Relaxed point defects in SnThTe3 (Pnma)

Each is one defect in a periodic cell, named by the atoms that it adds and removes. Nearby atoms may have rearranged, and its site needn't be the most stable one. Unless it was free, the lattice is the bulk crystal's, which may come from another functional.

One interstitial H atom (HSn12Te36Th12, charge +1), loosely relaxed in r2SCAN+rVV10:
61
Lattice="11.3159 0 0 0 13.2939 0 0 0 15.5001" pbc="T T T"
Te 9.529 3.359 0.422
Te 9.526 7.79 0.428
Te 9.526 12.227 0.425
Th 3.776 3.368 0.632
Th 3.782 12.221 0.649
Th 3.787 7.799 0.659
Te 5.657 1.157 1.814
Te 5.668 5.575 1.812
Te 5.681 10.019 1.846
Sn 0.632 1.15 2.267
Sn 0.636 5.575 2.296
Sn 0.633 10.001 2.286
Te 2.333 3.352 3.357
Te 2.333 7.794 3.375
Te 2.32 12.225 3.36
Te 7.989 3.321 4.378
Te 7.906 7.749 4.428
Te 7.89 12.224 4.357
H 9.379 12.99 4.767
Sn 6.236 5.495 5.422
Sn 6.185 1.238 5.457
Sn 6.14 9.753 5.654
Te 11.235 1.07 5.908
Te 11.264 5.545 5.879
Te 11.224 10.014 5.918
Th 9.401 3.345 7.125
Th 9.414 7.741 7.129
Th 9.407 12.185 7.221
Te 3.891 3.316 7.302
Te 3.957 7.799 7.306
Te 3.885 12.208 7.328
Te 7.443 1.132 8.186
Te 7.445 5.539 8.191
Th 1.946 5.562 8.3
Te 7.475 9.939 8.286
Th 1.929 9.99 8.342
Th 1.923 1.122 8.368
Te 0.09 3.365 9.535
Te 0.098 7.756 9.545
Te 0.064 12.191 9.599
Sn 5.039 3.342 10.124
Sn 5.054 7.784 10.188
Sn 5.023 12.205 10.154
Te 3.289 1.135 11.12
Te 3.291 5.563 11.082
Te 3.279 9.991 11.117
Te 9.055 1.151 12.108
Te 9.058 5.58 12.104
Te 9.052 10 12.116
Sn 10.755 3.365 13.185
Sn 10.758 7.787 13.191
Sn 10.749 12.223 13.183
Te 5.707 3.363 13.635
Te 5.701 7.795 13.645
Te 5.705 12.221 13.646
Th 7.59 1.149 14.817
Th 7.596 5.577 14.815
Th 7.592 10.01 14.828
Te 1.848 1.143 15.033
Te 1.848 5.594 15.049
Te 1.85 10.008 15.048

One interstitial H atom (HSn12Te36Th12, charge -1), loosely relaxed in r2SCAN+rVV10:
61
Lattice="11.3159 0 0 0 13.2939 0 0 0 15.5001" pbc="T T T"
H 6.567 12.186 0.403
Te 9.722 12.189 0.376
Te 9.438 3.247 0.492
Te 9.45 7.837 0.476
Th 3.715 3.351 0.587
Th 3.714 7.723 0.587
Th 4.098 12.185 0.692
Te 5.603 5.54 1.827
Te 5.598 1.323 1.966
Te 5.601 9.755 1.964
Sn 0.696 1.046 2.233
Sn 0.7 10.036 2.226
Sn 0.544 5.544 2.288
Te 2.274 3.345 3.322
Te 2.276 7.739 3.323
Te 2.44 12.187 3.341
Te 7.991 3.333 4.399
Te 7.99 7.745 4.397
Te 7.963 12.186 4.375
Sn 6.258 1.113 5.421
Sn 6.257 5.541 5.404
Sn 6.258 9.969 5.421
Te 11.265 1.106 5.885
Te 11.282 5.542 5.929
Te 11.266 9.976 5.884
Th 9.414 3.32 7.129
Th 9.414 7.76 7.126
Th 9.404 12.186 7.107
Te 3.859 3.343 7.328
Te 3.858 7.737 7.329
Te 3.832 12.185 7.296
Te 7.468 1.107 8.196
Te 7.46 5.543 8.182
Te 7.468 9.976 8.197
Th 1.906 1.108 8.337
Th 1.905 9.976 8.337
Th 1.895 5.542 8.411
Te 0.037 3.306 9.595
Te 0.036 7.773 9.594
Te 0.038 12.187 9.567
Sn 5.04 3.318 10.12
Sn 5.039 7.761 10.121
Sn 5.045 12.186 10.198
Te 3.28 1.132 11.097
Te 3.329 5.541 11.148
Te 3.278 9.95 11.097
Te 8.931 1.086 12.194
Te 9.052 5.541 12.185
Te 8.924 10.005 12.191
Sn 10.74 12.189 13.054
Sn 10.668 7.835 13.249
Sn 10.669 3.255 13.269
Te 5.611 12.187 13.378
Te 5.753 3.273 13.699
Te 5.753 7.813 13.7
Th 7.58 5.544 14.888
Th 7.495 0.911 14.981
Te 1.968 1.009 15.033
Te 1.722 5.541 15.02
Te 1.975 10.074 15.024
Th 7.499 10.173 14.985

One interstitial H atom (HSn12Te36Th12, atomic moments summing to 0.6 μB), loosely relaxed in r2SCAN+rVV10:
61
Lattice="11.3159 0 0 0 13.2939 0 0 0 15.5001" pbc="T T T"
H 6.57 12.189 0.434
Te 9.742 12.194 0.417
Te 9.458 3.242 0.544
Th 3.721 3.342 0.523
Th 3.721 7.718 0.522
Te 9.471 7.85 0.518
Th 4.114 12.179 0.633
Te 5.547 5.535 1.839
Te 5.542 1.324 1.975
Te 5.546 9.749 1.971
Sn 0.708 10.034 2.145
Sn 0.703 1.062 2.151
Sn 0.521 5.55 2.235
Te 2.249 3.344 3.258
Te 2.25 7.742 3.26
Te 2.413 12.186 3.271
Te 7.96 3.335 4.416
Te 7.962 7.742 4.413
Te 7.924 12.183 4.387
Sn 6.245 1.114 5.47
Sn 6.244 5.541 5.461
Sn 6.244 9.964 5.472
Te 11.275 1.107 5.877
Te 11.294 5.539 5.918
Te 11.276 9.975 5.878
Th 9.423 3.32 7.121
Th 9.423 7.757 7.119
Th 9.409 12.187 7.092
Te 3.84 3.34 7.325
Te 3.836 7.741 7.325
Te 3.803 12.184 7.282
Te 7.48 1.107 8.214
Te 7.477 5.541 8.206
Te 7.482 9.976 8.213
Th 1.886 1.112 8.356
Th 1.882 5.542 8.428
Th 1.883 9.973 8.36
Te 0.018 3.308 9.614
Te 0.017 7.771 9.615
Te 0.016 12.19 9.584
Sn 5.042 3.319 10.094
Sn 5.041 7.76 10.094
Sn 5.04 12.186 10.12
Te 3.304 1.121 11.094
Te 3.302 9.962 11.095
Te 3.346 5.541 11.15
Te 8.945 1.094 12.249
Te 9.072 5.54 12.247
Te 8.929 10.008 12.241
Sn 10.745 12.184 13.078
Sn 10.679 3.254 13.318
Sn 10.677 7.831 13.283
Te 5.699 12.19 13.35
Te 5.825 3.272 13.694
Te 5.82 7.814 13.693
Th 7.499 0.908 15.045
Te 1.972 0.995 14.961
Te 1.717 5.536 14.976
Th 7.59 5.55 14.957
Te 1.985 10.08 14.955
Th 7.501 10.185 15.049
